Relaxed surfaces of YLa2MgO5Cl (P21/c)

Miller indices refer to the conventional cell with roughly a = 19.0 Å, b = 5.7 Å, c = 5.7 Å, beta = 92.0°. A slab's termination, or an adsorbate's site, needn't be the most stable one. Unless it was free, the lattice is the bulk crystal's, which may come from another functional.

A (012) slab (20 Cl, 40 La, 20 Mg, 100 O and 20 Y atoms), relaxed in r2SCAN+rVV10 with the first 86 atoms held:
200
Lattice="12.7132 0 0 -0.1369 19.145 0 0 0 29.555" pbc="T T F"
Mg 3.029 16.462 12.13
La 9.466 7.206 12.208
Cl 3.125 8.557 12.22
Cl 9.509 10.407 12.233
La 3.169 11.757 12.245
Mg 9.606 2.502 12.323
La 9.418 14.264 12.326
Y 3.42 1.226 12.433
O 5.024 16.541 12.552
O 11.547 3 12.741
O 11.089 16.539 12.698
O 5.06 6.006 12.817
O 11.4 6.006 12.825
O 2.64 18.327 12.776
O 4.939 2.998 12.867
O 5.05 13.069 12.925
O 11.413 13.07 12.922
Y 0.509 17.721 13.2
Mg 6.867 16.444 13.396
O 12.678 0.61 13.524
La 6.887 4.68 13.478
La 0.631 7.189 13.454
Cl 6.972 8.539 13.482
Cl 0.588 10.388 13.522
La 6.93 11.739 13.55
La 0.674 14.247 13.526
O 7.596 18.317 13.48
Mg 0.694 2.483 13.608
Y 7.051 1.206 13.804
O 2.511 5.858 14.079
O 8.861 5.858 14.082
O 2.621 15.93 14.137
O 4.92 0.6 14.228
O 2.501 12.921 14.187
O 8.874 12.921 14.179
O 9.185 2.388 14.305
O 8.727 15.928 14.263
O 2.537 2.386 14.452
Y 4.141 17.702 14.571
La 10.856 4.663 14.678
Mg 10.668 16.426 14.681
La 4.392 7.17 14.759
Cl 10.765 8.521 14.771
Cl 4.436 10.37 14.784
La 10.808 11.721 14.796
Mg 4.532 2.465 14.874
La 4.344 14.228 14.877
Y 11.06 1.189 14.984
O -0.05 16.505 15.103
O 6.015 16.503 15.25
O 6.473 2.963 15.292
O 10.28 18.291 15.327
O 12.579 2.962 15.418
O -0.014 5.97 15.368
O 6.326 5.97 15.376
O -0.024 13.033 15.476
O 6.339 13.033 15.473
Y 8.149 17.685 15.751
Mg 1.793 16.408 15.947
La 1.813 4.644 16.029
La 8.271 7.152 16.005
Cl 1.899 8.503 16.033
O 2.522 18.281 16.031
O 7.605 0.574 16.075
Cl 8.228 10.352 16.073
La 1.856 11.703 16.101
La 8.314 14.211 16.077
Mg 8.333 2.447 16.159
Y 1.978 1.17 16.355
O 3.788 5.822 16.633
O 10.15 5.822 16.63
O 3.8 12.885 16.73
O 10.14 12.885 16.738
O 10.261 15.893 16.688
O 12.56 0.564 16.779
O 3.654 15.891 16.814
O 4.112 2.352 16.857
O 10.176 2.35 17.003
Y 11.78 17.665 17.122
La 5.783 4.627 17.229
Mg 5.594 16.39 17.232
La 12.032 7.134 17.31
Cl 5.691 8.485 17.322
Cl 12.075 10.334 17.335
La 5.734 11.685 17.347
Mg 12.172 2.429 17.425
O 9.187 12.953 7.892
O 3.609 14.428 7.994
Cl 4.44 8.585 8.287
La 4.296 12.314 8.325
La 10.79 14.274 8.531
Mg 4.498 16.151 8.459
O 4.73 18.192 8.604
Y 4.564 1.101 8.96
O 6.269 12.769 9.009
O -0.079 13.131 9.123
O 0.341 16.236 9.063
O 2.433 0.69 9.246
O 6.638 2.409 9.271
O 6.251 15.939 9.319
Cl 8.099 8.374 9.516
Cl 1.934 10.505 9.531
La 8.292 11.813 9.526
La 8.375 4.788 9.578
La 1.772 14.405 9.712
Y 1.674 17.812 9.746
O -0.019 2.776 9.758
La 2.128 7.498 9.784
Mg 8.098 16.365 9.76
Mg 1.888 2.42 9.922
Y 8.272 1.284 10.14
O 10.024 16.089 10.07
O 3.41 16.442 10.193
O 3.805 2.925 10.285
O 9.637 3.118 10.33
O 10.067 5.921 10.315
O 3.863 6.262 10.254
O 7.826 18.289 10.256
O 3.752 13.019 10.391
O 10.176 13.019 10.397
Mg 11.904 16.52 10.737
Y 5.622 17.664 10.657
Cl 12.137 8.558 10.808
La 11.9 4.635 10.879
La 5.787 14.181 10.917
O 5.178 0.627 11.041
La 5.683 7.418 10.963
La 12.093 11.824 10.954
O -0.038 18.377 10.995
Mg 5.709 2.607 11.07
Cl 5.651 10.401 11.052
O 1.238 5.958 11.237
Y 12.154 1.255 11.293
O 7.433 5.804 11.337
O 7.596 12.928 11.607
O 1.265 12.987 11.635
O 9.99 0.657 11.66
O 1.093 15.998 11.726
O 7.684 15.95 11.682
O 1.576 2.353 11.871
O 7.557 2.377 11.969
La 3.258 4.715 11.995
Y 9.225 17.719 12.078
Y 5.975 1.172 17.477
La 11.942 14.177 17.56
O 7.644 16.514 17.586
O 0.911 16.538 17.684
O 1.394 2.893 17.829
O 7.516 2.941 17.873
O 1.222 5.904 17.92
O 7.605 5.963 17.948
O 5.21 18.234 17.895
O 7.767 13.087 18.218
O 1.249 12.933 18.318
Y 3.046 17.636 18.262
Cl 9.55 8.49 18.503
Mg 9.491 16.284 18.485
O 10.022 18.264 18.514
O 2.525 0.515 18.56
La 9.413 4.711 18.638
La 3.107 7.067 18.601
La 9.517 11.473 18.592
Cl 3.063 10.333 18.747
La 3.301 14.256 18.676
Mg 3.297 2.371 18.818
Y 9.578 1.227 18.898
O 5.024 5.872 19.157
O 11.448 5.872 19.164
O 5.134 12.97 19.24
O 5.564 15.773 19.225
O 7.374 0.602 19.299
O 11.337 12.629 19.301
O 11.396 15.966 19.27
O 11.79 2.449 19.362
Y 6.928 17.607 19.415
O 5.176 2.802 19.485
Mg 0.599 16.471 19.633
Y 0.813 1.079 19.809
Mg 7.103 2.526 19.795
La 0.715 4.486 19.843
La 0.359 11.393 19.771
O 2.506 16.115 19.797
La 6.909 7.078 20.029
Cl 0.553 8.386 20.024
Cl 7.101 10.517 20.039
La 6.826 14.103 19.977
O 8.949 2.952 20.236
O 8.562 16.483 20.284
O 0.054 18.201 20.309
O 2.566 5.76 20.432
O 2.146 2.655 20.492
O 8.931 6.122 20.546
Y 10.637 17.79 20.595
O 10.47 0.699 20.951
La 4.411 4.617 21.024
Mg 10.702 2.74 21.096
La 10.904 6.577 21.23
Cl 10.76 10.307 21.268
O 11.592 4.463 21.561
O 6.013 5.938 21.663

A (11-1) slab (12 Cl, 24 La, 12 Mg, 60 O and 12 Y atoms), relaxed in r2SCAN+rVV10 with the first 48 atoms held:
120
Lattice="8.0543 0 0 3.834 19.519 0 0 0 28.1129" pbc="T T F"
O 6.982 7.607 11.793
O 2.975 7.736 11.77
La 9.068 6.434 11.975
La 4.923 6.457 12.091
La 7.057 16.208 12.072
La 10.966 16.231 12.189
O 9.005 14.93 12.394
O 4.998 15.058 12.371
O 2.89 4.811 12.481
O 7.376 4.238 12.623
Y 1.32 3.085 12.92
Cl 2.986 12.434 12.878
Cl 6.992 12.438 12.899
O 5.751 1.019 12.98
Y 5.198 3.114 13.067
O 6.86 18.775 13.288
La 2.952 9.302 13.536
La 7.025 9.293 13.49
Mg 4.834 18.737 13.533
Mg 8.876 18.734 13.518
O 9.012 7.999 13.763
O 4.987 8.131 13.757
O 0.828 1.195 13.863
O 10.917 18.287 13.852
O 3.314 2.738 14.249
O 5.113 5.165 14.261
O 11.043 15.32 14.356
O 7.018 15.452 14.35
Mg 3.142 4.715 14.58
Mg 7.154 4.718 14.595
La 5.024 14.15 14.577
La 9.005 14.159 14.623
O 1.116 4.677 14.825
Y 6.998 0.818 15.046
O 6.445 2.914 15.133
Y 2.822 0.848 15.192
Cl 4.989 11.018 15.235
Cl 9.038 11.013 15.214
O 8.654 19.214 15.49
O 5.085 18.641 15.632
O 2.978 8.394 15.742
O 7.025 8.522 15.719
La 5.064 7.221 15.924
La 8.973 7.244 16.041
La 11.107 16.994 16.021
La 6.962 17.018 16.138
O 5.001 15.716 16.343
O 9.048 15.844 16.32
O 6.968 7.054 7.809
O 2.901 6.823 7.887
La 5.027 5.826 8.006
La 8.878 5.829 8.172
O 6.673 4.132 8.521
O 3.322 3.483 8.704
Cl 2.969 11.439 8.821
Cl 6.989 11.453 8.822
Y 5.244 2.457 9.223
O 1.575 0.294 9.265
Y 1.272 2.283 9.281
La 2.964 8.564 9.56
La 6.945 8.613 9.619
Mg 8.877 17.918 9.749
O 10.862 17.922 9.668
Mg 4.811 17.996 9.651
O 4.96 7.262 9.753
O 8.97 7.454 9.753
O 4.901 0.455 9.927
O 6.878 17.58 9.999
O 1.031 4.551 10.217
O 7.338 2.066 10.315
O 7.024 14.403 10.395
O 2.97 14.463 10.395
Mg 7.161 4.018 10.623
Mg 3.072 4.057 10.643
La 9.032 13.345 10.617
La 4.982 13.407 10.626
O 5.097 3.944 10.907
Y 2.968 0.001 11.098
Y 6.898 0.047 11.215
O 2.415 2.225 11.176
Cl 4.977 10.202 11.294
Cl 9.002 10.212 11.315
O 4.651 18.425 11.625
O 9.057 17.862 11.766
O 6.973 5.59 16.347
O 3.325 5.027 16.487
Cl 2.998 13.25 16.819
Cl 7.028 13.24 16.798
O 1.726 1.708 16.937
Y 5.298 3.886 16.898
Y 1.173 3.932 17.015
O 10.933 19.508 17.206
La 2.994 10.045 17.487
La 6.998 10.107 17.496
Mg 4.904 19.394 17.47
Mg 8.869 19.434 17.49
O 5.005 8.989 17.717
O 9.006 9.049 17.718
O 4.857 1.866 17.798
O 6.945 18.901 17.895
O 9.152 5.871 18.114
O 7.295 3.477 18.186
O 5.168 5.529 18.444
Mg 7.153 5.533 18.364
O 7.06 15.997 18.36
O 11.069 16.189 18.36
Mg 3.165 5.456 18.461
La 9.085 14.839 18.494
La 5.011 14.888 18.553
Y 2.87 1.65 18.832
O 2.566 3.639 18.848
Y 6.952 1.476 18.89
Cl 5.007 12.012 19.292
Cl 9.041 11.999 19.291
O 0.82 0.449 19.409
O 9.357 19.319 19.592
La 7.152 17.623 19.941
La 11.003 17.625 20.107
O 5.075 16.628 20.226
O 9.062 16.398 20.304

A (120) slab (16 Cl, 32 La, 16 Mg, 80 O and 16 Y atoms), relaxed in r2SCAN+rVV10 with the first 70 atoms held:
160
Lattice="5.7114 0 0 -0.6093 38.705 0 0 0 29.3607" pbc="T T F"
Y 1.082 38.359 12.329
Y 4.243 18.975 12.537
Mg 4.356 0.9 12.61
Mg 1.196 20.25 12.63
O -0.464 30.793 12.739
O -0.143 11.569 12.764
O 2.713 11.568 12.771
O 2.392 30.79 12.757
O 1.125 36.234 12.763
La 1.282 3.082 12.859
O 0.817 18.304 12.974
La 3.833 22.41 13.025
O 2.323 15.021 13.114
O 2.363 33.787 13.051
La 4.131 5.546 13.343
La 0.97 24.908 13.277
O -0.493 33.746 13.328
O 5.179 14.973 13.438
Cl 1.275 6.884 13.523
Cl 3.826 26.241 13.493
Cl 4.131 8.718 13.764
Cl 0.971 28.066 13.795
O 0.228 0.63 13.85
La 1.276 10.057 13.945
O 5.29 20.562 13.96
La 3.827 29.4 14.01
O 3.083 0.582 14.174
O 2.434 20.521 14.237
La 0.964 31.898 14.263
O 3.981 36.004 14.314
La 4.125 12.521 14.429
O 2.694 4.035 14.517
O 5.55 4.034 14.524
O 3.672 18.074 14.525
O 2.405 23.518 14.531
O 5.261 23.515 14.549
Mg 1.051 14.703 14.678
Mg 3.602 34.058 14.657
Y 0.555 35.333 14.75
Y 3.715 15.949 14.959
Y 1.387 18.59 15.137
Y 3.938 37.911 15.346
Mg 1.5 0.481 15.439
Mg 4.051 19.836 15.418
O -0.159 11.024 15.548
O 2.697 11.021 15.566
O 1.43 16.465 15.571
O -0.448 30.504 15.573
O 2.408 30.503 15.58
La 0.977 22.018 15.668
La 4.138 2.641 15.834
O 0.512 37.24 15.782
O 2.668 14.018 15.859
O 2.019 33.957 15.923
La 1.275 5.139 16.086
O -0.188 13.977 16.137
La 3.826 24.482 16.151
O 4.874 33.909 16.246
Cl 4.131 6.472 16.302
Cl 0.971 25.82 16.332
Cl 1.276 8.297 16.604
Cl 3.827 27.654 16.573
O -0.077 19.566 16.659
O 5.595 0.793 16.768
La 4.132 9.631 16.819
La 0.972 28.993 16.754
O 2.739 0.752 17.046
O 2.779 19.518 16.982
La 1.269 12.129 17.072
O 4.286 16.235 17.123
O 5.001 15.521 8.16
La 4.18 13.328 8.84
O 1.928 21.153 8.838
O 3.662 1.484 8.985
Cl 4.205 6.315 9.193
Mg 0.898 15.426 9.232
O 3.678 18.938 9.322
O 1.206 3.533 9.523
Y 3.814 16.814 9.477
O 4.314 22.863 9.466
Cl 1.013 25.766 9.496
Mg 3.846 20.901 9.724
O 5.507 11.893 9.827
Y 1.509 19.329 9.801
Mg 1.811 1.594 9.861
O 2.844 11.895 9.909
O 1.363 17.164 9.941
Y 4.191 38.653 9.872
O 2.681 14.825 10.041
La 0.909 22.673 10.028
Cl 3.816 29.714 9.983
La 4.314 3.351 10.148
O 0.592 38.379 10.101
La 1.356 5.607 10.273
La 3.873 24.847 10.328
O -0.205 14.694 10.7
O 1.117 32.463 10.837
Cl 1.313 9.019 10.94
O 4.463 34.557 10.89
O -0.051 20.551 11.03
La 0.961 30.337 11.037
La 4.151 10.499 11.133
O 5.531 1.619 11.213
La 1.286 12.784 11.326
O 2.771 20.424 11.476
O 4.263 17.003 11.62
O 2.368 23.779 11.646
La 3.747 32.495 11.597
O 2.736 1.654 11.657
O 2.816 4.641 11.681
O 3.402 37.843 11.722
O 5.587 4.677 11.753
O 5.282 23.907 11.797
Mg 0.592 34.23 11.764
Mg 3.883 15.029 11.873
Y 0.806 16.31 12.045
Y 3.388 35.776 12.283
O 2.715 3.823 17.345
O 2.419 23.095 17.263
La 3.813 31.437 17.279
O 5.645 3.745 17.417
Mg 3.748 14.308 17.413
O 5.226 22.929 17.375
Mg 0.795 33.618 17.425
Y 0.938 15.681 17.538
O 3.41 37.073 17.513
Y 1.117 37.509 17.833
Y 3.446 34.883 17.92
Y 4.353 18.169 17.999
Mg 4.537 0.358 18.367
O 2.65 10.55 18.377
O -0.1 10.605 18.387
O 2.108 14.148 18.44
O 0.799 17.623 18.425
Mg 1.003 19.601 18.439
O 5.227 29.83 18.368
O 2.298 29.873 18.435
O 1.141 35.378 18.395
La 1.429 2.1 18.55
O 2.391 32.857 18.496
La 3.764 21.436 18.617
La 1.016 23.583 18.943
O -0.389 32.904 18.865
La 4.174 4.313 19.043
O 3.939 2.126 19.246
O 1.473 21.437 19.195
O 0.067 38.7 19.231
La 1.271 9.307 19.346
O 4.775 19.713 19.389
Cl 4.149 7.753 19.533
La 3.758 28.978 19.897
La 0.811 31.207 19.935
Cl 3.864 24.279 19.959
O 3.947 34.807 20.1
Cl 1.31 4.69 20.246
Y 0.358 34.59 20.236
Mg 3.304 32.933 20.321
O 3.91 31.007 20.616
Cl 0.905 28.161 20.868
O 1.452 33.029 21.147
